Relaxed crystal structures

Rb2MnI4 (P21/m), relaxed in r2SCAN+rVV10:
{"group": "P2_1/m", "cell": {"a": 7.731, "b": 8.107, "c": 10.246, "beta": 109.51}, "sites": [["Rb", "2e", 0.2015, 0.25, 0.0417], ["Rb", "2e", 0.281, 0.25, 0.58], ["Mn", "2e", 0.7906, 0.25, 0.2096], ["I", "2e", 0.5777, 0.25, 0.3684], ["I", "2e", 0.6162, 0.25, 0.9337], ["I", "4f", 0.0227, 0.5072, 0.2741]]}

Rb2MnCl4 (I4/mmm), relaxed in r2SCAN+U:
{"group": "I4/mmm", "cell": {"a": 5.064, "c": 16.226}, "sites": [["Rb", "4e", 0, 0, 0.3584], ["Mn", "2a", 0, 0, 0], ["Cl", "4c", 0, 0.5, 0], ["Cl", "4e", 0, 0, 0.1565]]}

Ca2MnPCl3 (P3m1), relaxed in r2SCAN+rVV10:
{"group": "P3m1", "cell": {"a": 4.072, "c": 23.936}, "sites": [["Cl", "1a", 0, 0, 0], ["Ca", "1c", "2/3", "1/3", 0.0583], ["P", "1b", "1/3", "2/3", 0.1339], ["Mn", "1a", 0, 0, 0.1669], ["Mn", "1b", "1/3", "2/3", 0.2342], ["P", "1a", 0, 0, 0.2671], ["Ca", "1c", "2/3", "1/3", 0.3428], ["Cl", "1b", "1/3", "2/3", 0.4011], ["Cl", "1a", 0, 0, 0.5237], ["Ca", "1c", "2/3", "1/3", 0.5825], ["Cl", "1b", "1/3", "2/3", 0.6409], ["Cl", "1c", "2/3", "1/3", 0.7622], ["Ca", "1a", 0, 0, 0.8209], ["Cl", "1b", "1/3", "2/3", 0.8792]]}

Mg2MnPBr3 (P3m1), relaxed in r2SCAN+rVV10:
{"group": "P3m1", "cell": {"a": 3.882, "c": 25.128}, "sites": [["Br", "1a", 0, 0, 0], ["Mg", "1c", "2/3", "1/3", 0.0594], ["P", "1b", "1/3", "2/3", 0.123], ["Mn", "1a", 0, 0, 0.1552], ["Mn", "1b", "1/3", "2/3", 0.222], ["P", "1a", 0, 0, 0.2542], ["Mg", "1c", "2/3", "1/3", 0.3178], ["Br", "1b", "1/3", "2/3", 0.3772], ["Br", "1a", 0, 0, 0.5058], ["Mg", "1c", "2/3", "1/3", 0.5647], ["Br", "1b", "1/3", "2/3", 0.6236], ["Br", "1c", "2/3", "1/3", 0.7532], ["Mg", "1a", 0, 0, 0.8121], ["Br", "1b", "1/3", "2/3", 0.871]]}

Mg2MnPCl3 (P3m1), relaxed in r2SCAN+rVV10:
{"group": "P3m1", "cell": {"a": 3.767, "c": 23.678}, "sites": [["Cl", "1a", 0, 0, 0], ["Mg", "1c", "2/3", "1/3", 0.0559], ["P", "1b", "1/3", "2/3", 0.1247], ["Mn", "1a", 0, 0, 0.1617], ["Mn", "1b", "1/3", "2/3", 0.231], ["P", "1a", 0, 0, 0.2679], ["Mg", "1c", "2/3", "1/3", 0.3367], ["Cl", "1b", "1/3", "2/3", 0.3927], ["Cl", "1a", 0, 0, 0.5208], ["Mg", "1c", "2/3", "1/3", 0.5764], ["Cl", "1b", "1/3", "2/3", 0.6319], ["Cl", "1c", "2/3", "1/3", 0.7607], ["Mg", "1a", 0, 0, 0.8163], ["Cl", "1b", "1/3", "2/3", 0.8718]]}

Mg2MnPI3 (P3m1), relaxed in r2SCAN+rVV10:
{"group": "P3m1", "cell": {"a": 4.07, "c": 27.183}, "sites": [["I", "1a", 0, 0, 0], ["Mg", "1c", "2/3", "1/3", 0.0631], ["P", "1b", "1/3", "2/3", 0.1202], ["Mn", "1a", 0, 0, 0.1467], ["Mn", "1b", "1/3", "2/3", 0.2108], ["P", "1a", 0, 0, 0.2373], ["Mg", "1c", "2/3", "1/3", 0.2944], ["I", "1b", "1/3", "2/3", 0.3575], ["I", "1a", 0, 0, 0.4881], ["Mg", "1c", "2/3", "1/3", 0.5505], ["I", "1b", "1/3", "2/3", 0.6129], ["I", "1c", "2/3", "1/3", 0.7443], ["Mg", "1a", 0, 0, 0.8067], ["I", "1b", "1/3", "2/3", 0.8691]]}

Sr2MnO2Cl2 (I4/mmm), relaxed in r2SCAN+rVV10:
{"group": "I4/mmm", "cell": {"a": 4.124, "c": 15.013}, "sites": [["Sr", "4e", 0, 0, 0.3919], ["Mn", "2a", 0, 0, 0], ["O", "4c", 0, 0.5, 0], ["Cl", "4e", 0, 0, 0.1831]]}

Mg2MnPBr3 (P-3m1), relaxed in r2SCAN+rVV10:
{"group": "P-3m1", "cell": {"a": 3.882, "c": 25.113}, "sites": [["Mn", "2d", "2/3", "1/3", 0.0334], ["P", "2d", "1/3", "2/3", 0.0656], ["Mg", "2c", 0, 0, 0.1293], ["Br", "2d", "2/3", "1/3", 0.1887], ["Br", "2d", "1/3", "2/3", 0.3175], ["Mg", "2c", 0, 0, 0.3764], ["Br", "2d", "2/3", "1/3", 0.4354]]}

Mg2MnPBr3 (P-3m1), relaxed in r2SCAN+rVV10:
{"group": "P-3m1", "cell": {"a": 3.858, "c": 25.406}, "sites": [["Mn", "2d", "2/3", "1/3", 0.027], ["P", "2d", "1/3", "2/3", 0.066], ["Mg", "2d", "-1/3", "1/3", 0.1334], ["Br", "2c", 0, 0, 0.1907], ["Br", "2d", "1/3", "2/3", 0.3188], ["Mg", "2c", 0, 0, 0.3774], ["Br", "2d", "2/3", "1/3", 0.436]]}
